Relaxed structures from a DFT study of these cases:
- (cyclopentadienyl)tris(dimethylamido)hafnium adsorbed on a full inhibitor layer of ethanethiol (bound by EtSH → C2H5S* + ½ H2; 6.1 per nm²) on bare W(110)
- the reaction HfCp(NMe2)3 → C11H22HfN3* + H* (by C-H scission; HfCp(NMe2)3 = (cyclopentadienyl)tris(dimethylamido)hafnium) at a full inhibitor layer of ethanethiol (bound by EtSH → C2H5S* + ½ H2; 6.1 per nm²) on bare W(110)
- the reaction HfCp(NMe2)3 → Hf(C5H5)(NMe2)2* + NMe2* (HfCp(NMe2)3 = (cyclopentadienyl)tris(dimethylamido)hafnium) at a full inhibitor layer of ethanethiol (bound by EtSH → C2H5S* + ½ H2; 6.1 per nm²) on bare W(110)
- the reaction [C2H5S]* + HfCp(NMe2)3 → NMe2* + [C2H5S]Hf(C5H5)(NMe2)2 (HfCp(NMe2)3 = (cyclopentadienyl)tris(dimethylamido)hafnium) at a full inhibitor layer of ethanethiol (bound by EtSH → C2H5S* + ½ H2; 6.1 per nm²) on bare W(110)
- (cyclopentadienyl)tris(dimethylamido)hafnium adsorbed on a full inhibitor layer of ethanethiol (bound by EtSH → C2H5S* + ½ H2; 6.1 per nm²), less one molecule per cell, on bare W(110)
- the reaction HfCp(NMe2)3 → C11H22HfN3* + H* (by C-H scission; HfCp(NMe2)3 = (cyclopentadienyl)tris(dimethylamido)hafnium) at a full inhibitor layer of ethanethiol (bound by EtSH → C2H5S* + ½ H2; 6.1 per nm²), less one molecule per cell, on bare W(110)
- the reaction [C2H5S]* + HfCp(NMe2)3 → NMe2* + [C2H5S]Hf(C5H5)(NMe2)2 (HfCp(NMe2)3 = (cyclopentadienyl)tris(dimethylamido)hafnium) at a full inhibitor layer of ethanethiol (bound by EtSH → C2H5S* + ½ H2; 6.1 per nm²), less one molecule per cell, on bare W(110)
- the reaction HfCp(NMe2)3 → Hf(C5H5)(NMe2)2* + NMe2* (HfCp(NMe2)3 = (cyclopentadienyl)tris(dimethylamido)hafnium) at a full inhibitor layer of ethanethiol (bound by EtSH → C2H5S* + ½ H2; 6.1 per nm²), less one molecule per cell, on bare W(110)

They can include metastable forms and reference structures, such as a clean host or a free molecule. Learned potentials proposed many of the starting structures, and made any amorphous part.

A slab (C27H63HfN3S8W84), relaxed in r2SCAN+rVV10 with the first 42 atoms held:
186
Lattice="12.9382 0 0 -5.9863 11.47 0 0 0 32.5" pbc="T T F"
W 3.862 0.273 6
W 11.586 0.819 6
W 6.373 1.365 6
W 1.159 1.912 6
W 8.883 2.458 6
W 3.669 3.004 6
W -1.545 3.55 6
W 6.179 4.096 6
W 0.965 4.643 6
W 8.69 5.189 6
W 3.476 5.735 6
W -1.738 6.281 6
W 5.986 6.827 6
W 0.772 7.374 6
W 8.497 7.92 6
W 3.283 8.466 6
W -1.931 9.012 6
W 5.793 9.558 6
W 0.579 10.104 6
W -4.635 10.651 6
W 3.09 11.197 6
W 0 0 8.235
W 7.724 0.546 8.235
W 2.51 1.092 8.235
W 10.235 1.639 8.235
W 5.021 2.185 8.235
W -0.193 2.731 8.235
W 7.531 3.277 8.235
W 2.317 3.823 8.235
W 10.042 4.37 8.235
W 4.828 4.916 8.235
W -0.386 5.462 8.235
W 7.338 6.008 8.235
W 2.124 6.554 8.235
W -3.09 7.101 8.235
W 4.635 7.647 8.235
W -0.579 8.193 8.235
W 7.145 8.739 8.235
W 1.931 9.285 8.235
W -3.283 9.832 8.235
W 4.441 10.378 8.235
W -0.772 10.924 8.235
W 3.853 0.266 10.472
W 11.584 0.818 10.459
W 6.36 1.353 10.488
W 1.156 1.918 10.47
W 8.88 2.458 10.472
W 3.669 2.991 10.489
W -1.553 3.554 10.465
W 6.183 4.085 10.458
W 0.967 4.635 10.467
W 8.694 5.192 10.468
W 3.476 5.728 10.472
W -1.723 6.286 10.464
W 5.989 6.832 10.479
W 0.767 7.373 10.463
W 8.5 7.918 10.466
W 3.289 8.455 10.46
W -1.926 9.028 10.479
W 5.795 9.563 10.468
W 0.583 10.097 10.474
W -4.636 10.655 10.489
W 3.08 11.2 10.459
W 12.926 0.016 12.62
W 7.726 0.552 12.632
W 5.037 2.205 12.637
W -0.202 2.723 12.648
W 2.321 3.811 12.636
W 10.052 4.385 12.618
W 7.318 6.008 12.609
W 2.135 6.529 12.646
W 4.629 7.653 12.612
W 1.938 9.267 12.643
W -3.279 9.824 12.612
W 4.426 10.375 12.649
W 10.209 1.638 12.661
W 7.526 3.285 12.689
W 4.841 4.91 12.704
W -0.398 5.474 12.69
W -3.099 7.116 12.65
W -0.583 8.169 12.673
W 7.13 8.748 12.741
W 2.511 1.087 12.753
W -0.771 10.918 12.756
H 5.809 3.454 13.82
S 1.355 2.545 14.54
S 3.729 6.251 14.502
S 8.239 7.24 14.509
S 6.017 10.195 14.524
S 0.991 10.58 14.486
S 9.396 2.967 14.556
S -2.484 11.116 14.593
S -0.828 6.817 14.747
H 1.352 7.614 15.48
H -1.473 3.453 15.635
H 1.393 4.672 15.647
H 3.7 8.377 15.617
H -2.57 8.927 15.632
H -4.182 9.655 15.571
H 7.828 1.078 15.671
H 8.126 5.172 15.731
H 5.32 7.677 15.685
H 0.544 0.204 15.788
C 4.26 7.466 15.835
C -3.139 9.838 15.827
H 11.782 0.684 15.901
H 4.664 1.961 15.916
C 10.446 3.71 15.935
H 10.349 4.795 15.877
H 3.554 10.714 15.862
C 7.571 0.069 16
C 1.786 3.702 15.952
H 2.877 3.752 15.976
C 7.868 6.193 16.015
C 0.472 7.245 16.011
C 6.484 11.309 15.974
H 5.687 4.244 16.239
H 6.788 6.251 16.15
H 6.961 3.061 16.516
H 0.722 6.31 16.518
H -0.304 9.2 16.482
H 6.69 0.111 16.648
C 2.758 10.808 16.605
H 2.475 9.804 16.932
C 4.517 2.028 16.993
C 6.199 3.668 17.019
H -3.231 6.72 17.018
C -0.074 8.263 16.993
H 0.111 3.172 17.217
C 8.634 6.69 17.223
C 3.965 6.9 17.205
C -2.976 10.34 17.241
H 10.155 2.066 17.311
C 1.201 3.207 17.257
C 10.067 3.156 17.291
H 2.896 6.714 17.335
H 7.056 9.699 17.297
C 6.366 10.546 17.277
H 4.487 5.953 17.352
H 5.356 10.157 17.419
H -1.941 10.635 17.437
H -3.619 11.203 17.429
H 3.731 1.449 17.457
H 1.559 2.202 17.497
H 8.315 7.696 17.502
H -0.989 7.904 17.471
H 3.16 11.342 17.471
H 9.04 3.419 17.555
N 5.242 2.839 17.74
H 6.692 4.356 17.709
H 0.659 8.472 17.781
H 4.29 7.595 17.986
H -3.245 9.559 17.96
H 10.723 3.563 18.068
H 1.493 3.869 18.08
H 8.469 6.031 18.084
H 6.605 11.196 18.126
H 7.861 1.397 18.299
H -0.008 11.086 18.997
C 7.455 1.262 19.289
H 4.231 4.853 19.384
H 5.487 6.086 19.5
H 3.544 0.145 19.639
H 1.94 0.884 19.649
C 6.454 0.326 19.66
Hf 5.407 2.551 19.866
C 4.94 5.33 20.077
C 2.886 0.807 20.206
C 7.807 2 20.439
N 3.487 2.11 20.404
H 8.528 2.804 20.471
H 1.65 3.123 20.641
N 5.844 4.351 20.662
H 4.345 5.849 20.842
C 6.188 0.494 21.041
H 7.406 5.721 21.018
H 2.658 0.316 21.165
C 2.599 2.96 21.172
H 3.052 3.933 21.366
C 7.015 1.538 21.519
C 6.787 4.984 21.55
H -0.52 11.409 21.621
H 7.449 4.248 22.003
H 2.354 2.506 22.144
H 6.272 5.52 22.359
H 7.033 1.913 22.532

A slab (C27H63HfN3S8W84, net moment 0.6 μB), relaxed in r2SCAN+rVV10 with the first 42 atoms held:
186
Lattice="12.9382 0 0 -5.9863 11.47 0 0 0 32.5" pbc="T T F"
W 3.862 0.273 6
W 11.586 0.819 6
W 6.373 1.365 6
W 1.159 1.912 6
W 8.883 2.458 6
W 3.669 3.004 6
W -1.545 3.55 6
W 6.179 4.096 6
W 0.965 4.643 6
W 8.69 5.189 6
W 3.476 5.735 6
W -1.738 6.281 6
W 5.986 6.827 6
W 0.772 7.374 6
W 8.497 7.92 6
W 3.283 8.466 6
W -1.931 9.012 6
W 5.793 9.558 6
W 0.579 10.104 6
W -4.635 10.651 6
W 3.09 11.197 6
W 0 0 8.235
W 7.724 0.546 8.235
W 2.51 1.092 8.235
W 10.235 1.639 8.235
W 5.021 2.185 8.235
W -0.193 2.731 8.235
W 7.531 3.277 8.235
W 2.317 3.823 8.235
W 10.042 4.37 8.235
W 4.828 4.916 8.235
W -0.386 5.462 8.235
W 7.338 6.008 8.235
W 2.124 6.554 8.235
W -3.09 7.101 8.235
W 4.635 7.647 8.235
W -0.579 8.193 8.235
W 7.145 8.739 8.235
W 1.931 9.285 8.235
W -3.283 9.832 8.235
W 4.441 10.378 8.235
W -0.772 10.924 8.235
W 3.866 0.261 10.47
W 11.586 0.818 10.456
W 6.366 1.37 10.475
W 1.159 1.917 10.468
W 8.875 2.451 10.479
W 3.667 2.991 10.491
W -1.553 3.551 10.465
W 6.179 4.089 10.457
W 0.97 4.637 10.468
W 8.693 5.189 10.469
W 3.476 5.731 10.475
W -1.721 6.283 10.46
W 5.991 6.834 10.479
W 0.771 7.374 10.47
W 8.501 7.916 10.462
W 3.285 8.457 10.462
W -1.928 9.017 10.469
W 5.793 9.564 10.468
W 0.59 10.1 10.473
W -4.632 10.654 10.49
W 3.075 11.198 10.465
W 12.923 0.016 12.625
W 10.214 1.636 12.65
W 5.037 2.203 12.634
W -0.207 2.729 12.647
W 2.318 3.819 12.639
W 10.053 4.384 12.62
W 7.325 6.013 12.613
W 2.144 6.54 12.649
W -3.098 7.114 12.638
W 4.63 7.659 12.615
W -3.288 9.826 12.617
W 4.425 10.369 12.64
W 7.698 0.538 12.689
W 7.53 3.283 12.689
W 4.842 4.917 12.7
W -0.404 5.472 12.684
W -0.579 8.183 12.67
W 7.134 8.757 12.739
W 1.917 9.295 12.679
W -0.787 10.929 12.664
W 2.501 1.088 12.752
H 5.806 3.476 13.794
S 1.406 2.475 14.507
S 9.34 2.927 14.524
S 3.765 6.29 14.511
S 8.257 7.279 14.496
S 6.017 10.194 14.525
S -2.363 11.134 14.559
S -0.803 6.798 14.73
S 1.377 10.609 14.704
H 2.555 4.327 15.64
H 1.122 7.969 15.612
H -2.49 8.928 15.565
H -4.064 9.742 15.604
H 3.609 10.858 15.642
H 5.818 1.499 15.691
H -1.562 3.366 15.651
H 8.194 5.238 15.736
H 3.758 8.384 15.669
H 0.594 0.146 15.796
H 10.311 4.759 15.84
H 5.358 7.65 15.751
C -2.999 9.861 15.81
H 11.854 0.71 15.879
C 10.364 3.672 15.92
H 1.217 6.229 15.918
C 4.292 7.458 15.89
C 2.082 3.411 15.999
C 7.933 6.255 16.023
C 0.563 7.099 15.958
C 2.608 11.045 16.037
C 6.514 11.303 15.97
H 6.886 3.566 16.116
H 8.48 0.65 16.201
H 5.223 4.146 16.194
H 6.857 6.3 16.193
H 2.856 2.745 16.391
H 0.186 4.294 16.494
C 5.588 1.467 16.754
C 6.055 3.768 16.8
H -3.139 6.835 16.938
C 0.959 3.689 16.972
H 2.357 9.172 17.093
H 5.306 0.529 17.209
C 8.74 6.764 17.197
C -2.744 10.307 17.232
H 10.046 2.069 17.335
H 0.494 2.764 17.325
C 9.934 3.155 17.274
C 3.967 6.902 17.26
C -0.038 7.308 17.334
H -0.704 8.174 17.339
H 6.988 9.679 17.315
C 2.3 10.243 17.286
C 6.34 10.559 17.277
H 2.897 6.709 17.365
H 5.309 10.219 17.404
H -3.117 11.319 17.406
N 5.677 2.556 17.515
H 8.888 3.397 17.48
H 6.353 4.546 17.504
H 4.494 5.967 17.458
H 8.401 7.754 17.51
H -1.679 10.292 17.471
H -0.62 6.437 17.649
H 1.289 10.456 17.644
H 1.325 4.246 17.841
H -3.248 9.633 17.931
H 4.253 7.623 18.033
H 10.55 3.602 18.063
H 8.643 6.087 18.052
H 0.742 7.482 18.082
H 3.002 10.475 18.094
H 6.594 11.203 18.125
H 8.148 1.098 18.605
H 2.344 1.485 18.566
H 3.157 3.038 18.741
C 2.809 2.158 19.3
H 5.932 6.4 19.441
C 7.761 1.354 19.578
Hf 5.581 2.587 19.644
H 7.149 5.148 19.679
H 8.617 3.379 19.921
N 3.908 1.516 20.003
H 2.022 2.499 19.988
H 3.559 5.901 20.038
H -3.017 11.103 20.027
N 5.174 4.538 20.103
C 6.214 5.548 20.077
H 0.539 11.054 20.107
C 7.991 2.57 20.269
C 6.904 0.561 20.371
C 3.46 0.34 20.709
C 3.956 5.088 20.663
H 3.183 4.325 20.755
H 6.422 5.944 21.083
H -1.689 11.297 21.181
H 2.731 0.595 21.492
C 6.597 1.29 21.55
C 7.278 2.528 21.49
H 4.133 5.506 21.665
H 7.241 3.311 22.232
H 5.956 0.963 22.353
